Relaxed surfaces of Sc2PtSi3 (P21/m)

Miller indices refer to the conventional cell with roughly a = 6.7 Å, b = 4.1 Å, c = 7.4 Å, beta = 90.5°. A slab's termination, or an adsorbate's site, needn't be the most stable one. Unless it was free, the lattice is the bulk crystal's, which may come from another functional.

A (001) slab (4 Pt, 8 Sc and 12 Si atoms), relaxed in r2SCAN:
24
Lattice="3.9858 0 0 0 6.4177 0 0 0 28.7085" pbc="T T F"
Si 2.989 2.115 7.505
Si 2.989 4.577 7.625
Sc 0.996 0.106 7.967
Sc 0.996 3.311 9.113
Si 2.989 1.347 9.733
Pt 2.989 5.337 9.97
Pt 0.996 1.091 11.135
Si 0.996 5.04 11.326
Sc 2.989 3.09 11.948
Sc 2.989 6.252 13.003
Si 0.996 1.759 13.492
Si 0.996 4.324 13.66
Si 2.989 1.83 15.048
Si 2.989 4.395 15.217
Sc 0.996 6.32 15.705
Sc 0.996 3.064 16.76
Si 2.989 1.114 17.383
Pt 2.989 5.063 17.573
Pt 0.996 0.816 18.738
Si 0.996 4.806 18.975
Sc 2.989 2.842 19.596
Sc 2.989 6.048 20.741
Si 0.996 1.577 21.084
Si 0.996 4.039 21.203

A (11-2) slab (10 Pt, 20 Sc and 30 Si atoms), relaxed in r2SCAN:
60
Lattice="7.5547 0 0 3.1247 10.0836 0 0 0 26.4278" pbc="T T F"
Si 5.677 0.724 7.508
Si 8.555 3.495 7.537
Sc 3.06 1.649 7.847
Pt 10.122 8.809 7.758
Si 7.399 5.639 7.9
Sc 4.755 6.665 8.017
Si 3.185 4.388 8.411
Si 4.824 9.4 8.38
Sc 5.814 3.397 8.457
Sc 7.414 8.549 8.497
Pt 7.851 1.415 8.594
Si 9.597 6.64 8.576
Pt 5.064 0.836 9.954
Si 6.377 5.648 10.135
Si 3.714 2.891 10.239
Sc 8.605 3.821 10.33
Si 5.374 7.926 10.378
Sc 10.275 8.859 10.435
Sc 2.267 0.67 10.917
Si 7.176 1.563 10.977
Sc 3.725 5.698 10.961
Si 8.606 6.643 10.983
Pt 5.842 3.586 11.329
Si 7.576 8.936 11.27
Pt 2.964 3.064 12.534
Si 4.346 7.862 12.654
Si 1.64 5.116 12.783
Si 0.187 0.069 12.872
Sc 6.52 6.015 12.917
Sc 5.064 0.992 12.952
Sc 7.732 2.894 13.511
Sc 9.188 7.917 13.476
Si 5.058 3.793 13.645
Si 6.511 8.84 13.556
Si 2.352 1.046 13.773
Pt 3.734 5.845 13.894
Pt 8.41 5.323 15.099
Si 9.802 10.057 15.158
Si 5.646 2.266 15.445
Sc 2.973 3.211 15.467
Si 7.076 7.345 15.451
Sc 4.431 8.239 15.511
Sc 3.978 0.05 15.992
Si 1.324 0.983 16.049
Sc 5.648 5.088 16.097
Si 2.983 6.018 16.188
Si 7.876 3.26 16.293
Pt 9.189 8.073 16.474
Pt 6.401 7.494 17.834
Sc 6.839 0.359 17.931
Si 4.656 2.268 17.852
Si 3.512 4.521 18.017
Sc 8.438 5.511 17.971
Si 4.998 9.592 18.048
Sc 1.943 2.243 18.41
Si 6.853 3.269 18.528
Sc 3.638 7.26 18.581
Pt 4.13 0.1 18.67
Si 5.697 5.414 18.891
Si 8.575 8.184 18.92

A (10-1) slab (6 Pt, 12 Sc and 18 Si atoms), relaxed in r2SCAN:
36
Lattice="3.9858 0 0 0 9.7753 0 0 0 28.2134" pbc="T T F"
Si 2.989 1.866 7.185
Sc 2.989 4.702 7.474
Si 0.996 6.572 7.793
Si 0.996 2.76 8.095
Sc 0.996 9.727 8.079
Pt 2.989 7.452 8.628
Pt 0.996 4.604 9.565
Si 2.989 9.381 9.975
Sc 2.989 2.52 10.346
Si 2.989 5.564 10.456
Si 0.996 0.536 10.78
Sc 0.996 7.545 10.862
Sc 0.996 4.725 12.41
Si 0.996 1.933 12.625
Si 2.989 6.826 12.668
Sc 2.989 9.639 12.722
Pt 2.989 2.915 13.444
Si 0.996 8.014 13.744
Si 2.989 5.152 14.469
Pt 0.996 0.475 14.769
Sc 0.996 3.527 15.492
Si 0.996 6.34 15.545
Si 2.989 1.457 15.588
Sc 2.989 8.44 15.803
Si 2.989 2.854 17.433
Sc 2.989 5.621 17.351
Si 0.996 7.602 17.757
Sc 0.996 0.87 17.867
Si 0.996 3.784 18.238
Pt 2.989 8.562 18.648
Pt 0.996 5.713 19.586
Si 2.989 0.63 20.119
Sc 2.989 3.439 20.135
Si 2.989 6.594 20.42
Sc 0.996 8.463 20.739
Si 0.996 1.524 21.029

A (112) slab (10 Pt, 20 Sc and 30 Si atoms), relaxed in r2SCAN:
60
Lattice="7.5547 0 0 -3.5732 10.269 0 0 0 26.2082" pbc="T T F"
Si 2.602 5.018 7.4
Si 0.884 10.042 7.435
Sc 6.481 1.791 7.813
Si -0.315 7.904 7.801
Sc 4.554 6.923 7.898
Pt 1.633 2.88 7.965
Pt 4.673 4.03 8.31
Sc -0.244 5.027 8.335
Si 3.719 1.785 8.508
Si 3.01 9.265 8.485
Sc -1.916 10.154 8.469
Si 1.876 6.993 8.7
Si 0.39 2.747 9.939
Si -1.33 7.794 10.009
Si 5.182 5.532 10.167
Sc 2.482 4.718 10.338
Sc 0.798 9.74 10.281
Pt 7.125 0.493 10.38
Pt 2.554 1.784 10.756
Sc 5.235 2.743 10.806
Sc 3.579 7.821 10.931
Si 0.922 7.002 11.098
Si -0.198 4.747 11.239
Si -1.867 9.804 11.243
Si 5.819 0.497 12.429
Si 4.183 5.519 12.491
Si 3.095 3.245 12.649
Sc 0.381 2.445 12.771
Sc -1.267 7.498 12.83
Pt 1.509 8.496 12.935
Pt -3.204 9.764 13.273
Sc 3.146 0.492 13.379
Sc 1.497 5.545 13.437
Si -1.216 4.745 13.56
Si 5.251 2.472 13.717
Si 3.615 7.493 13.779
Si 2.077 3.243 14.969
Si 0.173 8.455 14.965
Si 0.957 0.988 15.11
Sc 5.854 0.169 15.278
Sc 4.198 5.247 15.403
Pt -0.676 6.207 15.453
Pt 2.308 7.498 15.829
Sc -0.603 3.272 15.87
Sc -2.493 8.519 15.927
Si 4.251 2.458 16.041
Si 3.209 0.196 16.199
Si 1.488 5.243 16.269
Si 0.003 0.997 17.508
Si -1.84 6.205 17.701
Sc 0.222 8.105 17.739
Si 2.85 8.995 17.723
Sc 2.122 2.963 17.873
Pt 4.761 3.96 17.898
Pt 0.246 5.11 18.243
Sc 4.879 1.067 18.31
Si 2.194 0.087 18.407
Sc 2.953 6.199 18.396
Si -0.724 2.973 18.808
Si -2.578 8.217 18.773

A (101) slab (6 Pt, 12 Sc and 18 Si atoms), relaxed in r2SCAN:
36
Lattice="3.9858 0 0 0 10.116 0 0 0 27.7133" pbc="T T F"
Si 0.996 9.868 6.903
Sc 0.996 7.041 7.354
Sc 2.989 1.791 7.839
Si 2.989 9.07 7.897
Si 0.996 3.88 8.034
Pt 2.989 5.135 8.147
Si 2.989 7.226 9.349
Si 0.996 2.153 9.77
Sc 0.996 9.325 10.076
Pt 0.996 6.22 10.202
Si 2.989 1.189 10.59
Sc 2.989 3.991 10.666
Sc 2.989 7.002 12.14
Si 0.996 4.926 12.315
Pt 2.989 9.798 12.368
Sc 0.996 1.974 12.531
Si 0.996 8.901 13.313
Si 2.989 3.634 13.493
Si 0.996 6.482 14.221
Si 2.989 1.215 14.4
Sc 2.989 8.142 15.182
Pt 0.996 0.318 15.345
Si 2.989 5.19 15.399
Sc 0.996 3.114 15.574
Sc 0.996 6.125 17.047
Si 0.996 8.927 17.123
Pt 2.989 3.896 17.511
Sc 2.989 0.791 17.637
Si 2.989 7.963 17.944
Si 0.996 2.89 18.364
Pt 0.996 4.981 19.566
Si 2.989 6.236 19.68
Si 0.996 1.046 19.817
Sc 0.996 8.325 19.874
Sc 2.989 3.075 20.359
Si 2.989 0.248 20.81

A (101) slab (10 Pt, 20 Sc and 30 Si atoms), relaxed in r2SCAN:
60
Lattice="3.9858 0 0 0 10.116 0 0 0 37.3504" pbc="T T F"
Si 0.996 9.824 6.934
Sc 0.996 7.012 7.361
Sc 2.989 1.747 7.846
Si 0.996 3.842 8.022
Si 2.989 9.048 7.957
Pt 2.989 5.106 8.116
Si 2.989 7.177 9.362
Si 0.996 2.101 9.755
Pt 0.996 6.172 10.2
Sc 0.996 9.277 10.154
Si 2.989 1.16 10.625
Sc 2.989 3.967 10.619
Sc 2.989 6.951 12.172
Si 0.996 4.899 12.311
Sc 0.996 2 12.487
Pt 2.989 9.826 12.47
Si 0.996 8.722 13.226
Si 2.989 3.705 13.437
Si 0.996 6.462 14.249
Si 2.989 1.41 14.38
Pt 0.996 0.239 15.124
Sc 2.989 8.188 15.273
Si 2.989 5.259 15.377
Sc 0.996 3.164 15.491
Sc 2.989 0.999 17.136
Sc 0.996 6.173 17.126
Si 0.996 9.041 17.137
Pt 2.989 3.963 17.473
Si 2.989 7.962 18.145
Si 0.996 2.718 18.187
Si 0.996 0.516 19.205
Si 2.989 5.76 19.163
Pt 0.996 4.515 19.878
Sc 2.989 2.305 20.224
Sc 0.996 7.479 20.214
Si 2.989 9.553 20.214
Sc 2.989 5.314 21.86
Si 0.996 3.219 21.973
Sc 0.996 0.29 22.077
Pt 2.989 8.239 22.226
Si 0.996 7.068 22.97
Si 2.989 2.016 23.101
Si 0.996 4.773 23.914
Si 2.989 9.872 24.125
Sc 2.989 6.478 24.863
Pt 0.996 8.768 24.881
Si 2.989 3.579 25.039
Sc 0.996 1.527 25.179
Sc 0.996 4.511 26.732
Si 0.996 7.318 26.726
Pt 2.989 2.306 27.15
Sc 2.989 9.317 27.197
Si 2.989 6.377 27.595
Si 0.996 1.301 27.988
Pt 0.996 3.372 29.234
Si 2.989 4.636 29.328
Si 0.996 9.546 29.393
Sc 0.996 6.731 29.505
Sc 2.989 1.466 29.99
Si 2.989 8.77 30.417

A (212) slab (10 Pt, 20 Sc and 30 Si atoms), relaxed in r2SCAN:
60
Lattice="10.116 0 0 4.239 9.3148 0 0 0 25.079" pbc="T T F"
Si 6.056 0.119 7.415
Sc 8.148 2.321 8.005
Si 10.962 2.089 8.063
Pt 4.919 1.994 8.215
Si 3.182 6.816 8.192
Sc 10.561 6.867 8.241
Si 12.399 8.934 8.415
Si 10.082 4.225 8.548
Si 5.914 3.993 8.62
Sc 2.734 4.138 8.62
Pt 8.348 8.558 8.947
Si 2.832 1.35 9.124
Sc 5.137 8.67 9.072
Sc 7.706 5.764 9.532
Pt 4.761 5.774 9.645
Sc 6.168 0.847 10.349
Si 8.917 0.837 10.35
Si 8.002 3.001 10.581
Si 10.798 5.334 10.625
Si 9.602 7.521 10.758
Sc 12.469 7.514 10.934
Sc 11.022 2.535 11.043
Pt 3.808 2.601 11.032
Si 3.105 4.832 11.306
Si 5.621 7.005 11.489
Sc 7.417 9.244 11.587
Pt 4.6 9.169 11.885
Sc 6.14 4.307 12.064
Si 9.151 4.26 12.302
Si 7.94 6.488 12.328
Si 5.204 1.643 12.777
Si 10.654 8.73 12.751
Sc 8.215 1.596 13.015
Pt 3.878 6.049 13.194
Sc 11.177 5.975 13.492
Si 12.973 8.213 13.59
Si 1.134 1.071 13.772
Pt 10.547 3.303 14.047
Sc 3.333 3.368 14.036
Sc 6.125 7.704 14.145
Si 8.992 7.697 14.321
Si 3.557 0.57 14.454
Si 6.353 2.903 14.498
Si 5.438 5.066 14.729
Sc 8.187 5.056 14.73
Pt 9.593 0.129 15.434
Sc 6.649 0.14 15.547
Si 11.523 4.554 15.955
Sc 3.341 6.548 16.007
Pt 10.246 6.661 16.132
Si 4.273 1.678 16.531
Sc 1.505 1.766 16.459
Si 8.441 1.91 16.459
Si 6.195 6.284 16.664
Sc 8.033 8.352 16.838
Pt 9.436 3.909 16.864
Si 5.296 8.402 16.886
Si 3.393 3.814 17.016
Sc 6.207 3.582 17.074
Si 8.299 5.785 17.663

A (212) slab (16 Pt, 32 Sc and 48 Si atoms), relaxed in r2SCAN:
96
Lattice="10.116 0 0 4.239 9.3148 0 0 0 31.2645" pbc="T T F"
Si 6.005 0.073 7.39
Sc 8.005 2.309 7.957
Pt 4.88 1.951 8.221
Si 10.8 2.001 8.239
Si 3.225 6.774 8.243
Sc 10.54 6.845 8.229
Si 12.396 8.923 8.409
Si 9.971 4.204 8.516
Sc 2.619 4.145 8.638
Pt 8.313 8.538 8.934
Si 2.78 1.341 9.114
Si 5.867 3.826 9.1
Sc 5.166 8.588 9.192
Sc 7.656 5.791 9.612
Pt 4.626 5.689 9.921
Sc 6.178 0.84 10.327
Si 8.953 0.83 10.349
Si 7.92 3.01 10.537
Si 10.691 5.305 10.581
Si 9.564 7.536 10.743
Pt 3.958 2.706 10.897
Sc 12.407 7.503 10.866
Sc 11.088 2.518 11.14
Si 2.802 4.771 11.401
Si 5.785 7.053 11.523
Sc 3.209 0.009 11.622
Pt 4.518 9.08 11.985
Sc 6.145 4.28 12.235
Si 9.066 4.235 12.296
Si 7.978 6.496 12.421
Si 10.633 8.698 12.71
Si 5.239 1.683 12.763
Sc 8.127 1.604 12.908
Pt 3.992 6.141 13.038
Sc 11.146 5.89 13.356
Si 12.866 8.206 13.541
Si 1.49 1.137 13.589
Sc 3.2 3.375 13.723
Pt 10.357 3.167 14.038
Sc 6.178 7.684 14.307
Si 9.079 7.671 14.368
Si 3.696 0.619 14.462
Si 6.395 2.809 14.73
Si 5.27 5.064 14.821
Sc 8.162 5.03 14.87
Pt 9.886 0.24 15.14
Sc 6.91 0.045 15.464
Si 8.628 2.311 15.593
Si 11.604 4.511 15.672
Sc 3.206 6.777 15.801
Pt 10.346 6.582 16.125
Sc 1.954 1.792 16.395
Si 4.846 1.758 16.443
Si 3.721 4.013 16.535
Si 6.42 6.203 16.803
Si 5.276 8.466 16.897
Sc 8.177 8.453 16.958
Pt 9.875 3.655 17.226
Sc 6.916 3.447 17.541
Si 8.626 5.685 17.676
Si 11.605 7.931 17.724
Sc 9.086 0.932 17.908
Pt 6.124 0.682 18.227
Sc 12.105 5.218 18.357
Si 4.877 5.139 18.501
Si 3.722 7.439 18.554
Si 2.138 0.326 18.843
Sc 3.971 2.542 19.03
Si 11.166 2.587 18.969
Pt 9.837 7.057 19.28
Sc 6.907 6.813 19.642
Si 8.57 9.084 19.742
Si 7.314 2.051 19.864
Sc 9.144 4.304 20.124
Pt 6.158 4.116 20.368
Sc 12.064 8.634 20.399
Si 4.791 8.601 20.522
Si 9.541 1.517 20.684
Si 2.196 3.812 20.727
Sc 3.938 5.982 20.938
Si 11.278 5.992 20.916
Pt 5.49 1.133 21.343
Sc 2.46 1.031 21.653
Sc 9.189 7.549 22.073
Si 4.249 2.996 22.165
Si 7.336 5.481 22.151
Pt 6.042 7.599 22.33
Sc 7.496 2.677 22.627
Si 10.261 2.618 22.749
Si 12.075 7.214 22.855
Si 6.891 0.048 23.022
Si 9.432 4.821 23.026
Pt 5.236 4.871 23.044
Sc 13.931 9.292 23.036
Sc 2.111 4.514 23.307
Si 4.111 6.749 23.875
